Relaxed surfaces of Ag3Sn (Pmmn)

Miller indices refer to the conventional cell with roughly a = 4.8 Å, b = 6.0 Å, c = 5.2 Å. A slab's termination, or an adsorbate's site, needn't be the most stable one. Unless it was free, the lattice is the bulk crystal's, which may come from another functional.

A (001) slab (12 Ag and 4 Sn atoms), relaxed in RPBE:
16
Lattice="4.9556 0 0 0 6.1739 0 0 0 23.2229" pbc="T T F"
Sn 1.239 1.543 7.27
Ag 1.239 4.63 7.462
Ag 3.717 0.043 8.024
Ag 3.717 3.044 8.024
Ag 1.239 0.055 9.915
Ag 1.239 3.032 9.915
Sn 3.717 4.63 10.601
Ag 3.717 1.543 10.714
Ag 1.239 4.63 12.509
Sn 1.239 1.543 12.622
Ag 3.717 3.142 13.308
Ag 3.717 6.119 13.308
Ag 1.239 3.13 15.198
Ag 1.239 6.131 15.198
Ag 3.717 1.543 15.761
Sn 3.717 4.63 15.953

A (001) slab with CO added as an adsorbate (12 Ag, 1 C, 1 O and 4 Sn atoms), relaxed in RPBE with the first 10 atoms held:
18
Lattice="4.9556 0 0 0 6.1739 0 0 0 23.2229" pbc="T T F"
Sn 1.239 1.543 6.02
Ag 1.239 4.63 6.212
Ag 3.717 0.043 6.774
Ag 3.717 3.044 6.774
Ag 1.239 0.055 8.665
Ag 1.239 3.032 8.665
Sn 3.717 4.63 9.351
Ag 3.717 1.543 9.464
Ag 1.239 4.63 11.259
Sn 1.239 1.543 11.372
Ag 3.717 3.136 12.052
Ag 3.717 6.124 12.052
Ag 1.241 3.137 13.971
Ag 1.241 6.122 13.971
Ag 3.719 1.543 14.512
Sn 3.719 4.63 14.691
C 3.856 5.489 19.207
O 3.128 0.102 19.594

A (001) slab with CO2H added as an adsorbate (12 Ag, 1 C, 1 H, 2 O and 4 Sn atoms), relaxed in RPBE with the first 10 atoms held:
20
Lattice="4.9556 0 0 0 6.1739 0 0 0 23.2229" pbc="T T F"
Sn 1.239 1.543 6.02
Ag 1.239 4.63 6.212
Ag 3.717 0.043 6.774
Ag 3.717 3.044 6.774
Ag 1.239 0.055 8.665
Ag 1.239 3.032 8.665
Sn 3.717 4.63 9.351
Ag 3.717 1.543 9.464
Ag 1.239 4.63 11.259
Sn 1.239 1.543 11.372
Ag 3.718 3.142 12.09
Ag 3.718 6.119 12.09
Ag 1.256 3.172 13.974
Ag 1.256 6.089 13.974
Ag 3.736 1.543 14.521
Sn 3.741 4.63 14.938
C 3.318 4.63 17.247
O 2.151 4.63 17.598
H 0.247 4.63 17.749
O 4.305 4.63 18.154

A (001) slab with CO2H added as an adsorbate (12 Ag, 1 C, 1 H, 2 O and 4 Sn atoms), relaxed in RPBE with the first 10 atoms held:
20
Lattice="4.9556 0 0 0 6.1739 0 0 0 23.2229" pbc="T T F"
Sn 1.239 1.543 6.02
Ag 1.239 4.63 6.212
Ag 3.717 0.043 6.774
Ag 3.717 3.044 6.774
Ag 1.239 0.055 8.665
Ag 1.239 3.032 8.665
Sn 3.717 4.63 9.351
Ag 3.717 1.543 9.464
Ag 1.239 4.63 11.259
Sn 1.239 1.543 11.372
Ag 3.712 3.088 12.081
Ag 3.712 6.173 12.081
Ag 1.219 3.164 13.897
Ag 1.219 6.097 13.897
Sn 3.702 4.63 14.646
Ag 3.723 1.543 14.699
C 3.256 1.543 16.869
O 2.081 1.543 17.196
H 0.164 1.543 17.405
O 4.221 1.543 17.804
